Relaxed structures: Fm-3m Ar(100) on Pnma Sr2Sn(100)

4 cells of Ar(100) on 1 of Sr2Sn(100), with [001] along [010]; the film is strained by +3.4% and −2.7% in the plane and +0.2% along its normal. The learned potential PET-MAD placed the film on the substrate, for up to three pairs of terminations. DFT then relaxed up to 6 Å on each side of the interface, with the rest of the substrate held and the rest of the film rigid, and the same atoms of each slab alone.

The interface (Ar28Sn12Sr24), relaxed in r2SCAN+rVV10:
64
Lattice="5.3505 0 0 0 10.0776 0 0 0 57.6" pbc="T T F"
Sr 1.34 8.2 7.151
Sr 1.336 4.123 7.632
Sn 4.017 6.237 8.418
Sn 1.341 1.127 8.869
Sr 4.016 9.497 9.586
Sr 4.018 3.242 10.559
Sr 1.345 6.861 11.013
Sr 1.338 0.743 12.178
Sn 1.338 3.962 12.975
Sn 4.013 9 12.956
Sr 4.013 5.782 13.753
Sr 4.013 1.824 14.884
Sr 1.338 8.253 15.241
Sr 1.338 4.296 16.372
Sn 4.013 6.116 17.15
Sn 1.338 1.077 17.169
Sr 4.013 9.335 17.947
Sr 4.013 3.214 19.078
Sr 1.338 6.863 19.435
Sr 1.338 0.743 20.566
Sn 4.013 9 21.344
Sn 1.338 3.962 21.364
Sr 4.013 5.782 22.142
Sr 4.013 1.824 23.272
Sr 1.338 8.253 23.63
Sr 1.338 4.296 24.76
Sn 4.013 6.116 25.538
Sn 1.338 1.077 25.558
Sr 4.012 9.314 26.321
Sr 4.012 3.215 27.469
Sr 1.337 6.834 27.962
Sr 1.336 0.603 28.915
Sn 4.011 8.991 29.649
Sn 1.337 3.86 30.054
Sr 4.01 5.958 30.806
Sr 4.01 1.932 31.286
Ar 1.135 9.001 34.055
Ar 3.79 6.467 34.235
Ar 3.774 1.433 34.551
Ar 1.091 3.954 34.664
Ar 1.082 6.578 36.985
Ar 3.758 8.956 36.983
Ar 1.084 1.361 37.058
Ar 3.761 4.014 37.08
Ar 3.755 1.449 39.639
Ar 1.08 3.968 39.639
Ar 3.755 6.488 39.639
Ar 1.08 9.007 39.639
Ar 1.08 1.449 42.232
Ar 3.755 3.968 42.232
Ar 1.08 6.488 42.232
Ar 3.755 9.007 42.232
Ar 3.755 1.449 44.825
Ar 1.08 3.968 44.825
Ar 3.755 6.488 44.825
Ar 1.08 9.007 44.825
Ar 1.072 1.442 47.62
Ar 3.748 3.962 47.62
Ar 1.072 6.481 47.62
Ar 3.748 9.001 47.62
Ar 3.741 1.437 50.362
Ar 1.065 3.957 50.362
Ar 3.741 6.476 50.362
Ar 1.065 8.995 50.362

The strained slab of Fm-3m Ar(100) alone (Ar28), relaxed in r2SCAN+rVV10:
28
Lattice="5.3505 0 0 0 10.0776 0 0 0 30.24" pbc="T T F"
Ar 3.7 1.452 7.025
Ar 1.023 3.971 7.024
Ar 3.698 6.489 7.027
Ar 1.022 9.009 7.027
Ar 1.034 1.455 9.77
Ar 3.709 3.975 9.772
Ar 1.037 6.491 9.772
Ar 3.709 9.015 9.772
Ar 3.751 1.471 12.493
Ar 1.075 3.991 12.493
Ar 3.751 6.51 12.493
Ar 1.075 9.029 12.493
Ar 1.075 1.471 15.086
Ar 3.751 3.991 15.086
Ar 1.075 6.51 15.086
Ar 3.751 9.029 15.086
Ar 3.751 1.471 17.679
Ar 1.075 3.991 17.679
Ar 3.751 6.51 17.679
Ar 1.075 9.029 17.679
Ar 1.068 1.465 20.474
Ar 3.743 3.984 20.474
Ar 1.068 6.503 20.474
Ar 3.743 9.023 20.474
Ar 3.736 1.459 23.216
Ar 1.061 3.979 23.216
Ar 3.736 6.498 23.216
Ar 1.061 9.018 23.216
